Relaxed crystal structures

TaNiP2 (Pnma), relaxed in PBE:
{"group": "Pnma", "cell": {"a": 5.427, "b": 3.349, "c": 12.173}, "sites": [["Ta", "4c", 0.0161, 0.25, 0.1703], ["Ni", "4c", 0.0235, 0.25, 0.4143], ["P", "4c", 0.1377, 0.25, 0.6905], ["P", "4c", 0.1903, 0.25, 0.9646]]}

WNiB2 (Pnma), relaxed in PBE:
{"group": "Pnma", "cell": {"a": 6.056, "b": 3.06, "c": 7.995}, "sites": [["W", "4c", 0.3749, 0.25, 0.8754], ["Ni", "4c", 0.9938, 0.25, 0.1196], ["B", "4c", 0.3233, 0.25, 0.1696], ["B", "4c", 0.7633, 0.25, 0.9214]]}

NbNiB2 (Pnma), relaxed in PBE:
{"group": "Pnma", "cell": {"a": 6.038, "b": 3.131, "c": 8.198}, "sites": [["Nb", "4c", 0.3685, 0.25, 0.8674], ["Ni", "4c", 0.9994, 0.25, 0.1156], ["B", "4c", 0.3271, 0.25, 0.1677], ["B", "4c", 0.7594, 0.25, 0.9233]]}

HfNiPH (Pnma), relaxed in PBE:
{"group": "Pnma", "cell": {"a": 6.576, "b": 3.728, "c": 7.303}, "sites": [["Hf", "4c", 0.0015, 0.25, 0.6858], ["Ni", "4c", 0.1753, 0.25, 0.0783], ["P", "4c", 0.8128, 0.25, 0.1031], ["H", "4c", 0.437, 0.25, 0.0735]]}

YNiSnH (Pnma), relaxed in PBE:
{"group": "Pnma", "cell": {"a": 7.112, "b": 4.258, "c": 8.304}, "sites": [["Y", "4c", -0.0154, 0.25, 0.6859], ["Ni", "4c", 0.2266, 0.25, 0.1083], ["Sn", "4c", 0.8426, 0.25, 0.07], ["H", "4c", 0.4488, 0.25, 0.0787]]}

MoNiSiP (Pnma), relaxed in PBE:
{"group": "Pnma", "cell": {"a": 5.359, "b": 3.272, "c": 12.108}, "sites": [["Mo", "4c", 0.0177, 0.25, 0.1755], ["Ni", "4c", 0.012, 0.25, 0.414], ["P", "4c", 0.1429, 0.25, 0.689], ["Si", "4c", 0.1743, 0.25, 0.9658]]}
